Relaxed point defects in TlCu3Al4O12 (Im-3)

Each is one defect in a periodic cell, named by the atoms that it adds and removes. Nearby atoms may have rearranged, and its site needn't be the most stable one. Unless it was free, the lattice is the bulk crystal's, which may come from another functional.

One O vacancy (Al16Cu12O47Tl4), relaxed in r2SCAN:
79
Lattice="7.1213 7.1213 0 0 -7.1213 7.1213 7.1213 0 -7.1213" pbc="T T T"
O 10.778 2.356 -5.774
O 10.695 4.825 -5.76
Al 9.135 1.811 -5.387
Al 12.491 5.387 -5.349
O 7.121 -0.978 -5.067
O 8.464 3.479 -4.834
O 12.932 3.605 -4.808
Cu 3.629 -0.024 -3.574
Cu 10.614 -0.024 -3.574
O 5.025 1.291 -3.624
O 9.218 1.291 -3.624
O 11.852 1.44 -3.572
Cu 7.121 3.525 -3.566
O 9.439 5.715 -3.575
O 11.987 5.681 -3.555
Cu 7.121 -3.558 -3.526
Cu 7.121 0.064 -3.465
Tl 10.745 3.626 -3.536
O 12.888 3.524 -2.267
O 8.494 3.564 -2.326
O 7.121 -1.293 -2.069
O 7.121 1.284 -2.071
Al 5.381 -1.803 -1.752
Al 8.862 -1.803 -1.752
Al 5.366 1.793 -1.779
Al 8.876 1.793 -1.779
Al 12.435 1.763 -1.797
Al 8.914 5.339 -1.806
O 10.661 2.321 -1.377
O 10.693 4.824 -1.367
O 2.211 -0.002 -1.264
O 4.927 -0.004 -1.272
O 9.315 -0.004 -1.272
O 12.032 -0.002 -1.264
O 5.857 -2.259 0.04
O 8.386 -2.259 0.04
Cu 3.596 -0.008 -0.018
Tl 7.121 -0.001 -0.015
Cu 10.646 -0.008 -0.018
O 5.873 2.226 0.021
O 8.369 2.226 0.021
Cu 3.607 3.589 -0.017
Cu 7.121 3.58 0.003
Cu 10.635 3.589 -0.017
O 5.864 4.947 -0.016
O 8.379 4.947 -0.016
O 5.888 -5.015 0.063
O 8.354 -5.015 0.063
Cu 7.121 -3.61 0.053
O 4.978 0 1.224
O 9.264 0 1.224
O 3.465 -4.766 1.347
O 2.266 0.027 1.26
O 11.976 0.027 1.26
O 3.548 -2.296 1.361
Al 5.108 -5.311 1.734
Al 5.344 -1.801 1.789
Al 8.898 -1.801 1.789
Al 1.752 -1.735 1.772
Al 5.382 1.802 1.798
Al 8.861 1.802 1.798
O 7.121 -1.279 2.211
O 7.121 1.245 2.231
O 5.779 -3.643 2.288
O 1.311 -3.516 2.313
O 2.391 -5.681 3.549
O 4.804 -1.407 3.546
Tl 3.497 -3.495 3.585
O 2.256 -1.441 3.566
Cu 7.121 -0.021 3.565
O 5.749 -3.557 4.795
O 1.354 -3.597 4.854
O 7.121 -1.257 4.925
O 7.121 1.228 4.928
Al 1.807 -5.358 5.325
Al 5.329 -1.782 5.316
O 3.582 -4.801 5.745
O 3.55 -2.297 5.754
Tl 7.121 -0.029 7.027
